Relaxed structures: Hf4SnPbAs6

Biaxial strain was applied to Hf4SnPbAs6 in the (100) plane. Positive strain is tensile. Indices refer to the conventional cell of the ordered crystal (I-42m). On the tetragonal axes of the simpler crystal in which Pb and Sn aren't told apart, (100) is of the type {110}. The atoms and the rest of the lattice relaxed, so that the only stress is the imposed one.

Hf4SnPbAs6 (I-42m), -0.8% biaxial strain in the (100) plane, relaxed in PBEsol:
{"group": "I222", "cell": {"a": 5.365, "b": 5.423, "c": 16.24}, "sites": [["As", "2b", 0, 0.5, 0.5], ["As", "2d", 0, 0.5, 0], ["As", "8k", 0.2484, 0.2485, 0.189], ["Hf", "8k", 0.247, 0.2471, 0.3588], ["Pb", "2a", 0, 0, 0], ["Sn", "2c", 0, 0, 0.5]]}

Hf4SnPbAs6 (I-42m), -0.8% biaxial strain in the (100) plane, relaxed in r2SCAN:
{"group": "I222", "cell": {"a": 5.402, "b": 5.461, "c": 16.447}, "sites": [["As", "2b", 0, 0.5, 0.5], ["As", "2d", 0, 0.5, 0], ["As", "8k", 0.2484, 0.2485, 0.1892], ["Hf", "8k", 0.247, 0.247, 0.3578], ["Pb", "2a", 0, 0, 0], ["Sn", "2c", 0, 0, 0.5]]}

Hf4SnPbAs6 (I-42m), -0.8% biaxial strain in the (100) plane, relaxed in HSE06:
{"group": "I222", "cell": {"a": 5.381, "b": 5.439, "c": 16.466}, "sites": [["As", "2b", 0, 0.5, 0.5], ["As", "2d", 0, 0.5, 0], ["As", "8k", 0.2486, 0.2487, 0.19], ["Hf", "8k", 0.2475, 0.2475, 0.3583], ["Pb", "2a", 0, 0, 0], ["Sn", "2c", 0, 0, 0.5]]}

Hf4SnPbAs6 (I-42m), +0.8% biaxial strain in the (100) plane, relaxed in PBEsol:
{"group": "I222", "cell": {"a": 5.394, "b": 5.452, "c": 16.502}, "sites": [["As", "2b", 0, 0.5, 0.5], ["As", "2d", 0, 0.5, 0], ["As", "8k", 0.2484, 0.2485, 0.8105], ["Hf", "8k", 0.247, 0.247, 0.6415], ["Pb", "2a", 0, 0, 0], ["Sn", "2c", 0, 0, 0.5]]}

Hf4SnPbAs6 (I-42m), +0.8% biaxial strain in the (100) plane, relaxed in r2SCAN:
{"group": "I222", "cell": {"a": 5.428, "b": 5.489, "c": 16.713}, "sites": [["As", "2b", 0, 0.5, 0.5], ["As", "2d", 0, 0.5, 0], ["As", "8k", 0.2484, 0.2485, 0.8103], ["Hf", "8k", 0.247, 0.247, 0.6428], ["Pb", "2a", 0, 0, 0], ["Sn", "2c", 0, 0, 0.5]]}

Hf4SnPbAs6 (I-42m), +0.8% biaxial strain in the (100) plane, relaxed in HSE06:
{"group": "I222", "cell": {"a": 5.408, "b": 5.468, "c": 16.731}, "sites": [["As", "2b", 0, 0.5, 0.5], ["As", "2d", 0, 0.5, 0], ["As", "8k", 0.2486, 0.2487, 0.8095], ["Hf", "8k", 0.2474, 0.2474, 0.6422], ["Pb", "2a", 0, 0, 0], ["Sn", "2c", 0, 0, 0.5]]}

Hf4SnPbAs6 (I-42m), +1.6% biaxial strain in the (100) plane, relaxed in PBEsol:
{"group": "I222", "cell": {"a": 5.379, "b": 5.495, "c": 16.633}, "sites": [["As", "2b", 0, 0.5, 0.5], ["As", "2d", 0, 0.5, 0], ["As", "8k", 0.2484, 0.2486, 0.8102], ["Hf", "8k", 0.2469, 0.247, 0.6417], ["Pb", "2a", 0, 0, 0], ["Sn", "2c", 0, 0, 0.5]]}

Hf4SnPbAs6 (I-42m), +1.6% biaxial strain in the (100) plane, relaxed in r2SCAN:
{"group": "I222", "cell": {"a": 5.411, "b": 5.532, "c": 16.845}, "sites": [["As", "2b", 0, 0.5, 0.5], ["As", "2d", 0, 0.5, 0], ["As", "8k", 0.2484, 0.2486, 0.81], ["Hf", "8k", 0.247, 0.2469, 0.6431], ["Pb", "2a", 0, 0, 0], ["Sn", "2c", 0, 0, 0.5]]}

Hf4SnPbAs6 (I-42m), +1.6% biaxial strain in the (100) plane, relaxed in HSE06:
{"group": "I222", "cell": {"a": 5.393, "b": 5.511, "c": 16.864}, "sites": [["As", "2b", 0, 0.5, 0.5], ["As", "2d", 0, 0.5, 0], ["As", "8k", 0.2485, 0.2487, 0.8093], ["Hf", "8k", 0.2474, 0.2474, 0.6426], ["Pb", "2a", 0, 0, 0], ["Sn", "2c", 0, 0, 0.5]]}

Hf4SnPbAs6 (I-42m), +1.6% biaxial strain in the (100) plane, other dimensions held, relaxed in PBEsol:
{"group": "I222", "cell": {"a": 5.408, "b": 5.495, "c": 16.633}, "sites": [["As", "2b", 0, 0.5, 0.5], ["As", "2d", 0, 0.5, 0], ["As", "8k", 0.2483, 0.2485, 0.8105], ["Hf", "8k", 0.2468, 0.2469, 0.6418], ["Pb", "2a", 0, 0, 0], ["Sn", "2c", 0, 0, 0.5]]}

Hf4SnPbAs6 (I-42m), +1.6% biaxial strain in the (100) plane, other dimensions held, relaxed in r2SCAN:
{"group": "I222", "cell": {"a": 5.445, "b": 5.532, "c": 16.845}, "sites": [["As", "2b", 0, 0.5, 0.5], ["As", "2d", 0, 0.5, 0], ["As", "8k", 0.2484, 0.2485, 0.8102], ["Hf", "8k", 0.2468, 0.2468, 0.6432], ["Pb", "2a", 0, 0, 0], ["Sn", "2c", 0, 0, 0.5]]}

Hf4SnPbAs6 (I-42m), +1.6% biaxial strain in the (100) plane, other dimensions held, relaxed in HSE06:
{"group": "I222", "cell": {"a": 5.424, "b": 5.511, "c": 16.864}, "sites": [["As", "2b", 0, 0.5, 0.5], ["As", "2d", 0, 0.5, 0], ["As", "8k", 0.2485, 0.2487, 0.8094], ["Hf", "8k", 0.2473, 0.2473, 0.6427], ["Pb", "2a", 0, 0, 0], ["Sn", "2c", 0, 0, 0.5]]}
